Relaxed point defects in HfGeO4 (I41/a)

Each is one defect in a periodic cell, named by the atoms that it adds and removes. Nearby atoms may have rearranged, and its site needn't be the most stable one. Unless it was free, the lattice is the bulk crystal's, which may come from another functional.

Nb in place of one Hf atom (Ge16Hf15NbO64, charge -1, atomic moments summing to 1.8 μB), loosely relaxed in r2SCAN:
96
Lattice="-9.7084 0 0 0 -9.7084 0 -4.8542 -4.8542 10.5205" pbc="T T T"
O -1.193 -6.905 0.311
O -8.525 -0.369 0.313
O -3.743 -5.216 0.446
O -5.963 -2.061 0.446
O -5.975 -6.918 0.459
O -8.604 -5.218 0.464
O -1.108 -2.063 0.464
O -3.728 -0.363 0.458
Nb -9.695 -8.458 1.314
Hf -4.853 -8.496 1.316
Ge -7.289 -6.068 1.328
Ge -2.42 -6.078 1.295
Hf -9.707 -3.636 1.308
Hf -4.851 -3.636 1.312
Ge -7.292 -1.196 1.284
Ge -2.408 -1.198 1.337
O -6.433 -9.601 2.159
O -3.279 -7.385 2.161
O -1.575 -4.759 2.163
O -6.429 -4.746 2.176
O -8.131 -2.51 2.166
O -3.274 -2.526 2.177
O -1.592 -9.668 2.306
O -8.117 -7.299 2.308
O -8.792 -9.664 3.085
O -4.024 -9.603 3.087
O -5.684 -7.386 3.084
O -10.622 -7.31 3.063
O -4 -4.763 3.072
O -8.86 -4.728 3.09
O -10.554 -2.543 3.088
O -5.701 -2.519 3.073
Ge -9.71 -10.922 3.933
Hf -7.283 -8.483 3.946
Hf -2.42 -8.509 3.942
Ge -9.697 -6.063 3.93
Ge -4.849 -6.07 3.946
Hf -7.276 -3.632 3.939
Hf -2.426 -3.646 3.939
Ge -4.855 -10.921 3.95
O -8.406 -11.784 4.815
O -3.536 -11.771 4.806
O -10.993 -10.073 4.849
O -6.166 -10.072 4.812
O -3.54 -6.919 4.811
O -11.008 -5.208 4.809
O -6.17 -5.22 4.8
O -8.425 -6.921 4.851
O -3.546 -9.354 5.709
O -8.393 -9.345 5.717
O -11.019 -7.647 5.709
O -6.16 -7.637 5.71
O -8.384 -4.482 5.713
O -3.553 -4.496 5.689
O -11.029 -2.801 5.714
O -6.149 -2.786 5.688
Hf -12.128 -10.925 6.58
Hf -7.284 -10.931 6.565
Ge -9.707 -8.494 6.574
Ge -4.852 -8.494 6.574
Hf -12.132 -6.062 6.562
Hf -7.286 -6.066 6.578
Ge -9.706 -3.642 6.57
Ge -4.852 -3.641 6.57
O -8.871 -12.027 7.431
O -4.006 -12.035 7.433
O -5.712 -9.804 7.434
O -3.992 -7.187 7.436
O -10.549 -4.963 7.429
O -5.7 -4.957 7.426
O -10.564 -9.792 7.455
O -8.852 -7.196 7.455
O -6.432 -12.066 8.292
O -11.28 -12.045 8.336
O -12.99 -9.804 8.332
O -8.129 -9.814 8.34
O -11.286 -7.177 8.339
O -6.429 -7.185 8.331
O -12.988 -4.922 8.292
O -8.143 -4.942 8.329
Ge -12.136 -13.356 9.216
Ge -7.285 -13.343 9.214
Hf -9.716 -10.921 9.205
Hf -4.872 -10.923 9.197
Ge -12.138 -8.496 9.195
Ge -7.281 -8.492 9.196
Hf -9.7 -6.068 9.203
Hf -4.844 -6.059 9.201
O -6.031 -14.266 10.062
O -10.801 -14.195 10.056
O -8.619 -12.503 10.053
O -13.387 -12.43 10.075
O -10.836 -9.347 10.073
O -5.961 -9.321 10.057
O -13.451 -7.66 10.062
O -8.59 -7.646 10.068

Nb in place of one Hf atom (Ge16Hf15NbO64, atomic moments summing to 0.9 μB), relaxed in r2SCAN:
96
Lattice="-9.7084 0 0 0 -9.7084 0 -4.8542 -4.8542 10.5205" pbc="T T T"
O -5.979 -6.92 0.449
O -1.132 -6.901 0.405
O -8.593 -5.218 0.443
O -3.74 -5.215 0.442
O -5.967 -2.064 0.442
O -1.114 -2.06 0.444
O -8.574 -0.376 0.405
O -3.728 -0.358 0.45
Nb -9.707 -8.493 1.311
Hf -4.853 -8.493 1.314
Ge -7.284 -6.062 1.318
Ge -2.43 -6.07 1.305
Hf -9.708 -3.639 1.308
Hf -4.854 -3.639 1.311
Ge -7.277 -1.208 1.306
Ge -2.422 -1.216 1.318
O -6.433 -9.606 2.179
O -1.59 -9.629 2.219
O -8.118 -7.357 2.219
O -3.273 -7.38 2.178
O -6.429 -4.752 2.181
O -1.573 -4.765 2.174
O -8.135 -2.513 2.174
O -3.278 -2.526 2.18
O -8.866 -9.598 3.053
O -4.01 -9.612 3.08
O -10.55 -7.389 3.053
O -5.698 -7.374 3.08
O -4.002 -4.757 3.075
O -8.855 -4.747 3.073
O -10.561 -2.532 3.072
O -5.706 -2.52 3.074
Ge -9.718 -10.916 3.924
Ge -4.856 -10.923 3.947
Hf -7.275 -8.485 3.942
Hf -2.432 -8.502 3.942
Ge -9.698 -6.072 3.924
Ge -4.852 -6.063 3.948
Hf -7.282 -3.632 3.939
Hf -2.425 -3.646 3.939
O -8.402 -11.76 4.796
O -3.548 -11.778 4.814
O -11.019 -10.076 4.814
O -6.165 -10.066 4.81
O -8.396 -6.911 4.815
O -3.543 -6.92 4.81
O -11.014 -5.227 4.796
O -6.159 -5.208 4.814
O -8.402 -9.341 5.696
O -3.545 -9.349 5.706
O -11.012 -7.645 5.696
O -6.161 -7.637 5.706
O -8.391 -4.481 5.707
O -3.543 -4.496 5.704
O -11.024 -2.798 5.707
O -6.163 -2.783 5.704
Hf -12.137 -10.926 6.575
Hf -7.286 -10.918 6.568
Ge -9.707 -8.493 6.575
Ge -4.853 -8.493 6.572
Hf -12.129 -6.069 6.569
Hf -7.278 -6.061 6.576
Ge -9.707 -3.639 6.572
Ge -4.853 -3.639 6.569
O -8.865 -12.032 7.437
O -4.005 -12.042 7.448
O -10.563 -9.804 7.439
O -5.709 -9.801 7.437
O -8.851 -7.183 7.44
O -3.998 -7.185 7.438
O -10.55 -4.955 7.436
O -5.702 -4.943 7.448
O -11.295 -12.041 8.347
O -6.435 -12.035 8.33
O -12.989 -9.804 8.333
O -8.139 -9.799 8.329
O -11.277 -7.187 8.33
O -6.427 -7.182 8.334
O -12.98 -4.95 8.329
O -8.12 -4.945 8.347
Ge -12.139 -13.357 9.218
Ge -7.276 -13.337 9.218
Hf -9.715 -10.921 9.204
Hf -4.861 -10.914 9.201
Ge -12.132 -8.495 9.196
Ge -7.284 -8.491 9.196
Hf -9.701 -6.066 9.204
Hf -4.845 -6.071 9.201
O -10.816 -14.2 10.071
O -5.959 -14.189 10.091
O -13.456 -12.506 10.09
O -8.599 -12.494 10.071
O -10.826 -9.345 10.069
O -5.973 -9.337 10.064
O -13.444 -7.649 10.063
O -8.589 -7.641 10.069

Nb in place of one Hf atom (Ge32Hf31NbO128, charge +1), relaxed in r2SCAN:
192
Lattice="9.7084 9.7084 0 -9.7084 9.7084 0 0 9.7084 10.5205" pbc="T T T"
O 1.111 4.48 0.432
O -1.121 7.634 0.445
O 3.738 7.644 0.444
O -3.742 9.344 0.449
O 1.12 9.344 0.446
O 5.981 9.355 0.442
O -5.982 12.488 0.441
O -1.119 12.5 0.446
O 3.742 12.5 0.449
O -3.738 14.199 0.444
O 1.121 14.21 0.445
O -1.111 17.363 0.432
O -1.08 2.763 0.505
O -3.73 4.489 0.452
O -5.979 7.646 0.452
O -8.628 9.373 0.505
Nb 0 1.214 1.315
Ge 2.428 3.648 1.294
Hf -4.855 6.068 1.316
Hf 0.002 6.069 1.314
Hf 4.854 6.068 1.313
Ge -2.428 8.493 1.313
Ge 2.429 8.494 1.316
Ge 7.28 8.488 1.293
Hf -4.853 10.92 1.315
Hf 0 10.922 1.314
Hf 4.852 10.924 1.315
Ge -2.429 13.349 1.316
Ge 2.427 13.351 1.313
Ge 7.273 13.35 1.335
Hf -0.002 15.774 1.314
Ge 2.434 18.201 1.336
O -8.158 12.001 2.124
O -1.549 19.55 2.125
O -1.567 4.94 2.188
O -3.277 7.183 2.185
O 1.578 7.18 2.18
O -6.441 9.81 2.197
O -1.578 9.802 2.183
O 3.287 9.8 2.184
O -3.288 12.043 2.184
O 1.578 12.041 2.183
O 6.442 12.033 2.197
O -6.433 14.651 2.177
O -1.579 14.663 2.18
O 3.277 14.66 2.185
O -3.275 16.901 2.177
O 1.566 16.903 2.188
O 0.863 4.93 3.061
O -0.846 7.179 3.076
O 4.005 7.182 3.075
O -4.01 9.809 3.078
O 0.855 9.803 3.077
O 5.735 9.791 3.07
O -0.854 12.04 3.077
O 4.011 12.034 3.078
O 8.882 12.017 3.068
O -5.734 12.053 3.07
O -4.005 14.662 3.075
O 0.846 14.663 3.076
O 5.709 14.652 3.073
O -0.862 16.913 3.062
O 3.999 16.899 3.073
O 0.828 19.534 3.067
Hf -2.427 6.068 3.945
Ge -4.852 8.494 3.945
Ge 0.002 8.493 3.944
Hf -2.427 10.922 3.947
Hf 2.427 10.921 3.947
Ge -0.002 13.35 3.944
Ge 4.852 13.349 3.945
Ge -9.703 13.351 3.949
Ge -4.858 13.352 3.942
Hf -7.279 15.774 3.943
Hf -2.429 15.777 3.943
Hf 2.427 15.775 3.945
Ge -4.85 18.2 3.942
Ge -0.004 18.201 3.948
Hf 7.268 10.932 3.961
Hf 2.441 20.619 3.962
O 1.311 7.64 4.812
O -1.306 9.345 4.814
O 3.553 9.346 4.812
O -3.552 12.497 4.812
O 1.306 12.497 4.814
O 6.163 12.498 4.816
O -6.164 14.201 4.814
O -1.311 14.203 4.812
O 3.544 14.2 4.812
O 8.395 14.188 4.804
O -3.544 17.351 4.814
O 1.313 17.363 4.805
O 6.164 17.351 4.812
O -1.321 19.061 4.79
O 3.546 19.053 4.816
O 1.322 22.2 4.79
O -1.309 6.915 5.704
O -3.543 10.068 5.708
O 1.312 10.069 5.715
O -6.16 11.769 5.707
O -1.312 11.775 5.715
O 3.545 11.776 5.708
O -8.405 14.917 5.699
O -3.543 14.926 5.706
O 1.311 14.928 5.704
O 6.164 14.924 5.706
O -6.165 16.626 5.706
O -1.303 16.635 5.699
O 3.545 16.628 5.706
O -3.547 19.783 5.707
O 1.306 19.776 5.698
O -1.305 21.485 5.698
Ge 0 6.063 6.571
Hf -2.428 8.492 6.57
Ge -4.848 10.921 6.579
Ge 0 10.922 6.576
Ge 4.85 10.923 6.579
Hf -7.277 13.35 6.574
Hf -2.428 13.353 6.575
Hf 2.428 13.351 6.57
Hf 7.279 13.35 6.58
Ge -4.854 15.776 6.575
Ge 0.002 15.781 6.571
Ge 4.854 15.776 6.575
Hf -7.279 18.2 6.575
Hf -2.431 18.201 6.574
Hf 2.43 18.203 6.58
Ge 0 20.63 6.574
O -5.704 14.465 7.443
O -0.846 14.47 7.443
O 4.002 14.466 7.444
O -8.861 17.083 7.442
O -4.004 17.087 7.443
O 0.855 17.086 7.441
O 5.706 17.085 7.443
O -0.853 19.318 7.434
O 4.007 19.321 7.446
O -4.007 21.941 7.446
O 0.853 21.942 7.434
O -0.854 24.175 7.441
O -0.855 9.617 7.452
O -3.994 12.225 7.451
O 0.854 12.227 7.451
O -5.713 19.328 7.451
O 3.266 12.234 8.346
O -3.279 14.466 8.336
O 1.577 14.468 8.334
O 6.429 14.466 8.338
O -6.429 17.087 8.335
O -1.575 17.077 8.338
O 3.28 17.087 8.337
O 8.132 17.084 8.334
O -3.281 19.32 8.337
O 1.576 19.324 8.335
O 6.442 19.318 8.345
O -1.576 21.937 8.335
O 3.282 21.941 8.337
O 1.576 24.183 8.337
O 1.57 9.601 8.359
O -1.569 12.243 8.359
Ge -2.428 10.927 9.2
Hf 4.855 13.348 9.205
Hf -4.853 13.351 9.206
Hf 0.012 13.362 9.188
Ge -7.278 15.78 9.207
Ge -2.429 15.772 9.209
Ge 2.428 15.779 9.203
Hf -4.855 18.201 9.206
Hf -0.001 18.203 9.203
Hf 4.854 18.204 9.205
Hf 9.697 18.19 9.188
Ge -7.279 20.625 9.202
Ge -2.428 20.629 9.205
Ge 2.429 20.632 9.206
Hf 0.001 23.057 9.202
Ge -2.427 25.481 9.205
O 1.095 11.748 10.082
O -1.131 14.895 10.08
O 3.73 14.921 10.076
O -3.74 16.625 10.075
O 1.112 16.62 10.072
O 5.978 16.631 10.077
O -5.992 19.767 10.089
O -1.119 19.776 10.072
O 3.742 19.784 10.074
O 8.612 19.802 10.083
O -3.742 21.476 10.074
O 1.119 21.484 10.073
O 5.993 21.493 10.088
O -1.112 24.64 10.072
O 3.74 24.635 10.074
O 1.131 26.365 10.079
